Relaxed structures from a DFT study of Ta on Hf's site in HfZrO4 (Pc)

They can include metastable forms and reference structures, such as a clean host or a free molecule. Learned potentials proposed many of the starting structures, and made any amorphous part.

A periodic cell (Hf23O96TaZr24, charge -1, net moment 2 μB), relaxed in DD-r2SCAN (20.5% exact exchange):
144
Lattice="-5.2573 -10.0683 5.0593 -5.2122 5.0342 -10.1186 5.2723 -5.0342 -10.1186" pbc="T T T"
Zr -0.107 -1.209 -17.665
O -1.364 -4.874 -16.448
O -1.355 0.207 -16.423
O -0.69 -2.162 -15.893
Hf -2.397 -6.193 -15.172
Ta 0.257 -3.898 -15.159
Hf -2.386 -1.187 -15.174
O -3.809 -5.232 -13.917
O -1.222 -4.828 -13.897
O -3.791 -0.186 -13.919
O -1.16 0.187 -13.911
O -4.519 -7.904 -13.357
O -1.893 -7.2 -13.369
O -4.517 -2.876 -13.365
O 0.75 -2.868 -13.379
O -1.903 -2.146 -13.341
Zr -0.13 -6.193 -12.659
Zr 2.486 -3.862 -12.652
Zr -2.738 1.173 -12.652
Zr -2.741 -8.887 -12.641
Zr -5.363 -6.208 -12.642
Zr -2.742 -3.862 -12.649
Zr -0.118 -1.191 -12.645
O -3.991 -10.232 -11.373
O -1.368 -9.88 -11.373
O -3.987 -5.216 -11.371
O 1.25 -5.221 -11.36
O -1.366 -4.843 -11.364
O 3.874 -4.843 -11.372
O -3.984 -0.191 -11.38
O -1.367 0.19 -11.372
O -3.304 2.183 -10.855
O -3.307 -7.878 -10.82
O -5.925 -7.205 -10.821
O -0.686 -7.212 -10.82
O -3.303 -2.853 -10.81
O 1.933 -2.853 -10.827
O -5.923 -2.178 -10.828
O -0.683 -2.177 -10.817
Hf -2.426 -11.238 -10.118
Hf -5.043 -8.894 -10.114
Hf 0.202 -8.894 -10.115
Hf -2.416 -6.201 -10.111
Hf 2.826 -6.202 -10.114
Hf -5.035 -3.855 -10.105
Hf 0.202 -3.865 -10.109
Hf -2.42 -1.165 -10.11
Hf -5.038 1.173 -10.131
O -3.8 -10.252 -8.856
O -1.179 -9.876 -8.852
O -3.801 -5.217 -8.851
O 1.443 -5.22 -8.852
O -6.422 -4.846 -8.853
O -3.816 -0.178 -8.86
O -6.421 0.195 -8.864
O -1.182 0.18 -8.858
O 4.066 -4.856 -8.846
O -1.179 -4.846 -8.849
O -4.511 2.202 -8.381
O -1.904 -12.233 -8.312
O -4.529 -7.905 -8.3
O 0.708 -7.908 -8.302
O -7.149 -7.197 -8.311
O -1.912 -7.192 -8.297
O 3.329 -7.202 -8.311
O -4.531 -2.869 -8.288
O 0.713 -2.872 -8.3
O -7.147 -2.163 -8.311
O -1.912 -2.159 -8.297
Zr -0.137 -11.249 -7.585
Zr -2.758 -8.89 -7.582
Zr 2.496 -8.895 -7.578
Zr -5.381 -6.212 -7.58
Zr -0.132 -6.215 -7.581
Zr 2.49 -3.859 -7.58
Zr -7.997 -3.848 -7.575
Zr -2.76 -3.85 -7.572
Zr -5.375 -1.154 -7.563
Zr -0.137 -1.172 -7.583
Zr -2.788 1.188 -7.563
O -4.005 -10.257 -6.314
O 1.232 -10.256 -6.315
O -1.386 -9.883 -6.313
O -9.252 -5.221 -6.311
O -4.006 -5.23 -6.311
O 1.241 -5.222 -6.316
O -6.631 -4.856 -6.311
O -1.38 -4.851 -6.314
O -3.929 -0.262 -6.307
O -1.358 0.203 -6.314
O -0.701 -12.248 -5.761
O -3.32 -7.893 -5.76
O 1.913 -7.895 -5.761
O -5.94 -7.218 -5.769
O -0.702 -7.216 -5.764
O 1.922 -2.85 -5.764
O -8.568 -2.85 -5.766
O -5.944 -2.196 -5.765
O -0.7 -2.18 -5.769
O -3.313 2.223 -5.831
O -3.304 -2.885 -5.735
Hf -2.436 -11.242 -5.056
Hf -5.062 -8.902 -5.054
Hf 0.184 -8.903 -5.058
Hf -2.436 -6.204 -5.056
Hf 0.189 -3.866 -5.058
Hf -2.43 -1.165 -5.057
Hf 0.187 -13.937 -5.046
Hf -7.682 -6.212 -5.047
Hf -5.055 -3.866 -5.046
O -3.819 -10.258 -3.797
O -1.205 -9.879 -3.796
O -9.044 -5.204 -3.796
O -3.816 -5.232 -3.792
O -6.434 -4.853 -3.794
O -1.196 -4.849 -3.801
O -3.835 -0.248 -3.756
O -1.204 0.187 -3.8
O -7.147 -7.205 -3.258
O 0.698 -2.87 -3.253
O -1.925 -12.228 -3.243
O -4.541 -7.913 -3.242
O -1.922 -7.196 -3.245
O -4.559 -2.891 -3.227
O -1.92 -2.166 -3.238
Zr -2.77 -8.89 -2.525
Zr -5.393 -6.217 -2.522
Zr -0.148 -6.212 -2.53
Zr -2.778 -3.851 -2.524
Zr -0.153 -1.178 -2.524
O -4.009 -10.257 -1.255
O -1.394 -9.875 -1.253
O -4.017 -5.221 -1.251
O -1.397 -4.85 -1.263
O -3.333 -7.887 -0.708
O -5.946 -7.204 -0.699
O -3.334 -2.856 -0.7
O -0.722 -2.182 -0.723
Hf -2.448 -11.234 0.005
Hf -5.07 -8.896 0.001
Hf -2.445 -6.202 0.005
O -3.831 -10.251 1.264
O -3.829 -5.223 1.265
O -4.56 -7.908 1.816

A periodic cell (Hf23O96TaZr24, charge +1), relaxed in r2SCAN:
144
Lattice="-5.2808 -10.1022 5.078 -5.2348 5.0511 -10.1561 5.2962 -5.0511 -10.1561" pbc="T T T"
Zr -0.086 -1.167 -17.796
O -1.325 -4.818 -16.462
O -1.353 0.124 -16.485
O -0.633 -2.286 -15.887
Hf -2.409 -6.222 -15.237
Ta 0.228 -3.875 -15.238
Hf -2.436 -1.174 -15.209
O -3.772 -5.225 -13.965
O -1.099 -4.822 -14.006
O -3.795 -0.19 -13.961
O -1.161 0.184 -13.963
O 0.696 -2.907 -13.5
O -4.528 -7.932 -13.418
O -1.901 -7.189 -13.414
O -4.541 -2.878 -13.415
O -1.913 -2.155 -13.397
Zr -2.744 -8.908 -12.692
Zr -5.385 -6.236 -12.692
Zr -0.106 -6.237 -12.688
Zr -2.757 -3.852 -12.676
Zr 2.528 -3.87 -12.694
Zr -0.119 -1.18 -12.687
Zr -2.75 1.188 -12.681
O -4.004 -10.314 -11.408
O -1.375 -9.912 -11.412
O -4.014 -5.243 -11.411
O 1.263 -5.236 -11.42
O -1.376 -4.866 -11.43
O 3.888 -4.861 -11.411
O -4.01 -0.188 -11.398
O -1.372 0.184 -11.412
O -3.32 -7.92 -10.866
O -5.964 -7.266 -10.879
O -0.686 -7.241 -10.873
O -3.328 -2.86 -10.864
O 1.926 -2.841 -10.907
O -5.962 -2.195 -10.861
O -0.694 -2.198 -10.875
O -3.321 2.192 -10.856
Hf -5.058 -8.935 -10.151
Hf 0.204 -8.926 -10.154
Hf -2.428 -6.227 -10.16
Hf 2.84 -6.227 -10.151
Hf -5.068 -3.883 -10.155
Hf 0.207 -3.877 -10.155
Hf -2.428 -1.174 -10.152
Hf -2.423 -11.268 -10.147
Hf -5.061 1.175 -10.144
O -3.815 -10.298 -8.882
O -1.184 -9.92 -8.893
O -3.813 -5.243 -8.891
O 1.46 -5.237 -8.888
O -6.448 -4.864 -8.887
O -1.179 -4.864 -8.898
O 4.093 -4.857 -8.888
O -3.806 -0.195 -8.861
O -6.447 0.189 -8.877
O -1.183 0.195 -8.885
O -1.928 -12.268 -8.334
O -4.553 -7.936 -8.343
O 0.72 -7.932 -8.337
O -7.184 -7.219 -8.335
O -1.915 -7.221 -8.343
O 3.36 -7.213 -8.319
O -4.555 -2.885 -8.344
O 0.723 -2.884 -8.345
O -7.189 -2.157 -8.324
O -1.913 -2.172 -8.344
O -4.546 2.168 -8.324
Zr -0.13 -11.283 -7.611
Zr -2.767 -8.915 -7.61
Zr 2.498 -8.913 -7.616
Zr -5.396 -6.234 -7.611
Zr -0.135 -6.232 -7.613
Zr -8.033 -3.871 -7.614
Zr -2.766 -3.871 -7.622
Zr 2.505 -3.872 -7.603
Zr -5.406 -1.195 -7.616
Zr -0.133 -1.187 -7.615
Zr -2.758 1.189 -7.615
O -4.027 -10.285 -6.334
O 1.257 -10.289 -6.335
O -1.387 -9.911 -6.335
O -9.286 -5.233 -6.331
O -4.022 -5.231 -6.335
O 1.239 -5.241 -6.329
O -6.655 -4.858 -6.334
O -1.394 -4.859 -6.335
O -4.089 -0.125 -6.298
O -1.417 0.173 -6.332
O -0.706 -12.291 -5.791
O -3.339 -7.905 -5.79
O 1.94 -7.907 -5.785
O -5.972 -7.238 -5.782
O -0.701 -7.241 -5.786
O -8.6 -2.852 -5.784
O 1.932 -2.869 -5.785
O -3.352 -2.83 -5.812
O -5.974 -2.182 -5.791
O -0.7 -2.194 -5.782
O -3.373 2.152 -5.724
Hf 0.191 -13.969 -5.079
Hf -2.445 -11.274 -5.079
Hf -5.075 -8.924 -5.074
Hf 0.193 -8.926 -5.073
Hf -7.707 -6.221 -5.078
Hf -2.442 -6.225 -5.075
Hf -5.077 -3.875 -5.082
Hf 0.187 -3.88 -5.073
Hf -2.431 -1.189 -5.062
O -3.826 -10.289 -3.809
O -1.188 -9.916 -3.811
O -9.097 -5.24 -3.806
O -3.83 -5.234 -3.813
O -6.464 -4.853 -3.81
O -1.196 -4.861 -3.805
O -3.834 -0.162 -3.836
O -1.191 0.187 -3.804
O -1.934 -12.279 -3.271
O -4.571 -7.932 -3.257
O -1.939 -7.216 -3.255
O -4.56 -2.874 -3.269
O 0.696 -2.887 -3.253
O -1.937 -2.162 -3.255
O -7.212 -7.21 -3.249
Zr -2.784 -8.918 -2.532
Zr -5.416 -6.23 -2.537
Zr -0.155 -6.234 -2.524
Zr -2.781 -3.874 -2.531
Zr -0.14 -1.184 -2.528
O -4.049 -10.291 -1.253
O -1.412 -9.923 -1.255
O -4.043 -5.239 -1.256
O -1.409 -4.86 -1.247
O -3.361 -7.909 -0.704
O -6.013 -7.259 -0.719
O -3.351 -2.858 -0.707
O -0.714 -2.188 -0.696
Hf -2.462 -11.281 0.004
Hf -5.094 -8.929 0.004
Hf -2.464 -6.225 0.005
O -3.844 -10.294 1.27
O -3.846 -5.237 1.267
O -4.586 -7.934 1.818

A periodic cell (Hf23O96TaZr24, net moment 1 μB), relaxed in r2SCAN:
144
Lattice="-5.2808 -10.1022 5.078 -5.2348 5.0511 -10.1561 5.2962 -5.0511 -10.1561" pbc="T T T"
Zr -0.102 -1.184 -17.769
O -1.36 -4.861 -16.49
O -1.356 0.182 -16.489
O -0.671 -2.192 -15.938
Hf -2.413 -6.227 -15.234
Hf 0.221 -3.878 -15.233
Hf -2.412 -1.175 -15.233
O -3.797 -5.241 -13.968
O -1.165 -4.861 -13.965
O -3.792 -0.187 -13.962
O -1.17 0.199 -13.962
O -4.537 -7.943 -13.41
O -1.906 -7.219 -13.414
O -4.535 -2.883 -13.416
O 0.728 -2.884 -13.417
O -1.905 -2.165 -13.414
Zr -2.75 -8.921 -12.69
Zr -5.384 -6.239 -12.694
Zr -0.12 -6.234 -12.691
Zr -2.752 -3.869 -12.691
Zr 2.514 -3.869 -12.691
Zr -0.12 -1.184 -12.691
Zr -2.755 1.181 -12.689
O -4.007 -10.292 -11.41
O -1.377 -9.917 -11.408
O -4.013 -5.235 -11.413
O 1.256 -5.24 -11.409
O -1.378 -4.864 -11.412
O 3.887 -4.863 -11.41
O -4.006 -0.187 -11.415
O -1.38 0.187 -11.412
O -3.334 -7.904 -10.866
O -5.983 -7.249 -10.876
O -0.695 -7.245 -10.864
O -3.324 -2.86 -10.86
O 1.942 -2.855 -10.871
O -5.961 -2.205 -10.874
O -0.691 -2.193 -10.868
O -3.322 2.196 -10.873
Hf -2.426 -11.28 -10.151
Hf -5.065 -8.932 -10.157
Hf 0.203 -8.927 -10.152
Hf -2.429 -6.225 -10.154
Hf -5.059 -3.876 -10.151
Hf 0.206 -3.876 -10.153
Hf -2.425 -1.176 -10.151
Hf -5.06 1.175 -10.155
Hf 2.836 -6.223 -10.147
O -3.817 -10.289 -8.889
O -1.181 -9.913 -8.885
O -3.819 -5.24 -8.889
O 1.452 -5.239 -8.88
O -1.182 -4.861 -8.888
O 4.088 -4.864 -8.887
O -6.466 -4.827 -8.873
O -3.812 -0.19 -8.89
O -6.445 0.191 -8.89
O -1.176 0.187 -8.889
O -7.208 -7.185 -8.393
O -1.921 -12.267 -8.332
O -4.566 -7.93 -8.342
O 0.71 -7.933 -8.335
O -1.923 -7.214 -8.334
O 3.345 -7.218 -8.33
O -4.554 -2.884 -8.338
O 0.712 -2.878 -8.347
O -7.191 -2.156 -8.331
O -1.919 -2.165 -8.331
O -4.549 2.166 -8.338
Zr -0.133 -11.289 -7.614
Zr -2.771 -8.916 -7.613
Zr 2.497 -8.919 -7.613
Zr -5.397 -6.22 -7.619
Zr -0.131 -6.227 -7.609
Zr -8.037 -3.876 -7.621
Zr -2.764 -3.865 -7.61
Zr 2.503 -3.852 -7.602
Zr -5.402 -1.182 -7.613
Zr -0.122 -1.182 -7.609
Zr -2.763 1.18 -7.614
O -4.029 -10.287 -6.333
O 1.24 -10.288 -6.335
O -1.393 -9.911 -6.332
O -9.292 -5.237 -6.329
O -4.026 -5.238 -6.336
O 1.243 -5.221 -6.325
O -6.656 -4.862 -6.329
O -1.391 -4.86 -6.333
O -4.02 -0.189 -6.335
O -1.381 0.189 -6.335
O -0.702 -12.292 -5.79
O -3.34 -7.907 -5.789
O 1.926 -7.906 -5.788
O -5.98 -7.252 -5.814
O -0.702 -7.239 -5.784
O -8.603 -2.859 -5.786
O -3.337 -2.86 -5.784
O 1.929 -2.816 -5.8
O -5.966 -2.188 -5.783
O -0.708 -2.19 -5.783
O -3.335 2.189 -5.787
Hf 0.188 -13.979 -5.075
Hf -2.444 -11.276 -5.079
Hf -5.078 -8.925 -5.077
Hf 0.188 -8.928 -5.076
Hf -7.708 -6.222 -5.076
Hf -2.442 -6.224 -5.076
Hf -5.077 -3.876 -5.074
Hf 0.194 -3.862 -5.07
Hf -2.442 -1.173 -5.077
O -3.823 -10.289 -3.807
O -1.194 -9.906 -3.799
O -9.091 -5.243 -3.808
O -3.827 -5.241 -3.81
O -6.458 -4.866 -3.807
O -1.194 -4.861 -3.812
O -3.829 -0.191 -3.809
O -1.195 0.19 -3.81
O -1.93 -12.272 -3.279
O -4.566 -7.937 -3.259
O -7.195 -7.223 -3.265
O -1.936 -7.219 -3.259
O -4.57 -2.886 -3.254
O -1.937 -2.168 -3.259
O 0.694 -2.898 -3.243
Zr -2.781 -8.923 -2.525
Zr -5.412 -6.238 -2.529
Zr -0.151 -6.233 -2.539
Zr -2.782 -3.868 -2.533
Zr -0.153 -1.185 -2.531
O -4.039 -5.239 -1.254
O -1.406 -4.867 -1.256
O -4.016 -10.312 -1.24
O -1.419 -9.959 -1.238
O -3.353 -7.912 -0.71
O -5.983 -7.25 -0.704
O -3.353 -2.86 -0.704
O -0.722 -2.192 -0.699
Ta -2.431 -11.276 0.026
Hf -5.081 -8.942 0.001
Hf -2.46 -6.226 0.005
O -3.849 -10.335 1.283
O -3.846 -5.24 1.268
O -4.582 -7.944 1.813

A periodic cell (Hf23O96TaZr24, charge -1, net moment 2 μB), relaxed in r2SCAN:
144
Lattice="-5.2808 -10.1022 5.078 -5.2348 5.0511 -10.1561 5.2962 -5.0511 -10.1561" pbc="T T T"
Zr -0.105 -1.211 -17.736
O -1.359 -4.874 -16.496
O -1.36 0.197 -16.477
O -0.681 -2.196 -15.941
Hf -2.405 -6.213 -15.233
Ta 0.265 -3.913 -15.223
Hf -2.393 -1.195 -15.228
O -3.818 -5.251 -13.968
O -1.214 -4.822 -13.956
O -3.802 -0.19 -13.971
O -1.158 0.188 -13.959
O 0.744 -2.884 -13.46
O -4.542 -7.931 -13.408
O -1.905 -7.215 -13.422
O -4.541 -2.887 -13.415
O -1.916 -2.149 -13.39
Zr -2.75 -8.915 -12.692
Zr -5.385 -6.229 -12.691
Zr -0.13 -6.211 -12.711
Zr -2.754 -3.874 -12.696
Zr 2.498 -3.872 -12.704
Zr -0.118 -1.199 -12.693
Zr -2.748 1.176 -12.701
O -4.007 -10.271 -11.412
O -1.375 -9.911 -11.413
O -4.008 -5.236 -11.409
O 1.255 -5.24 -11.399
O -1.375 -4.859 -11.404
O 3.889 -4.856 -11.411
O -4.004 -0.193 -11.416
O -1.376 0.192 -11.41
O -3.321 -7.903 -10.859
O -5.953 -7.237 -10.862
O -0.689 -7.239 -10.859
O 1.935 -2.853 -10.875
O -5.951 -2.189 -10.865
O -0.688 -2.189 -10.856
O -3.319 2.194 -10.894
O -3.319 -2.859 -10.847
Hf -2.434 -11.273 -10.158
Hf -5.062 -8.926 -10.153
Hf 0.205 -8.923 -10.156
Hf -2.424 -6.223 -10.15
Hf 2.84 -6.222 -10.155
Hf -5.059 1.179 -10.171
Hf -5.056 -3.867 -10.144
Hf 0.205 -3.879 -10.149
Hf -2.429 -1.167 -10.148
O -3.812 -10.292 -8.887
O -1.181 -9.907 -8.887
O -3.812 -5.237 -8.883
O 1.454 -5.24 -8.884
O -6.445 -4.86 -8.885
O -1.179 -4.861 -8.882
O 4.088 -4.867 -8.877
O -3.831 -0.182 -8.886
O -6.445 0.201 -8.895
O -1.182 0.183 -8.891
O -4.536 2.211 -8.416
O -1.915 -12.271 -8.346
O -4.552 -7.933 -8.333
O 0.709 -7.938 -8.333
O -7.183 -7.22 -8.342
O -1.923 -7.215 -8.329
O 3.34 -7.223 -8.341
O -4.555 -2.88 -8.32
O 0.715 -2.884 -8.333
O -7.182 -2.166 -8.341
O -1.923 -2.164 -8.328
Zr -0.136 -11.287 -7.617
Zr -2.769 -8.92 -7.613
Zr 2.508 -8.924 -7.611
Zr -5.403 -6.233 -7.61
Zr -0.131 -6.235 -7.611
Zr -8.031 -3.861 -7.606
Zr -2.772 -3.863 -7.602
Zr 2.504 -3.874 -7.609
Zr -5.398 -1.157 -7.594
Zr -0.136 -1.176 -7.615
Zr -2.801 1.194 -7.591
O -4.026 -10.29 -6.334
O 1.24 -10.292 -6.336
O -1.393 -9.916 -6.334
O -9.296 -5.238 -6.331
O -4.027 -5.248 -6.331
O 1.244 -5.241 -6.336
O -6.664 -4.87 -6.331
O -1.389 -4.868 -6.335
O -3.951 -0.264 -6.308
O -1.365 0.201 -6.334
O -0.706 -12.291 -5.781
O -3.335 -7.916 -5.78
O 1.923 -7.919 -5.779
O -5.966 -7.244 -5.788
O -0.705 -7.244 -5.783
O -8.606 -2.854 -5.786
O -3.318 -2.891 -5.755
O 1.932 -2.859 -5.783
O -5.971 -2.203 -5.784
O -0.702 -2.193 -5.789
O -3.335 2.22 -5.837
Hf 0.188 -13.983 -5.068
Hf -2.446 -11.279 -5.078
Hf -5.084 -8.932 -5.076
Hf 0.188 -8.933 -5.079
Hf -7.715 -6.233 -5.068
Hf -2.445 -6.226 -5.077
Hf -5.076 -3.877 -5.067
Hf 0.192 -3.881 -5.079
Hf -2.434 -1.171 -5.076
O -3.831 -10.295 -3.81
O -1.205 -9.909 -3.81
O -3.828 -5.253 -3.806
O -9.082 -5.223 -3.81
O -6.459 -4.864 -3.809
O -1.197 -4.862 -3.814
O -3.856 -0.249 -3.771
O -1.204 0.189 -3.813
O -1.938 -12.268 -3.258
O -4.566 -7.942 -3.255
O -7.185 -7.223 -3.269
O -1.935 -7.217 -3.257
O 0.697 -2.883 -3.266
O -4.583 -2.903 -3.24
O -1.933 -2.17 -3.249
Zr -2.781 -8.92 -2.537
Zr -5.417 -6.237 -2.536
Zr -0.148 -6.232 -2.541
Zr -2.791 -3.864 -2.536
Zr -0.151 -1.182 -2.534
O -4.03 -10.294 -1.256
O -1.403 -9.909 -1.254
O -4.039 -5.24 -1.253
O -1.407 -4.865 -1.263
O -3.35 -7.91 -0.708
O -5.978 -7.235 -0.703
O -3.349 -2.863 -0.7
O -0.726 -2.191 -0.724
Hf -2.457 -11.273 0.003
Hf -5.092 -8.927 -0.003
Hf -2.456 -6.223 0.002
O -3.843 -10.288 1.269
O -3.843 -5.244 1.269
O -4.584 -7.937 1.821
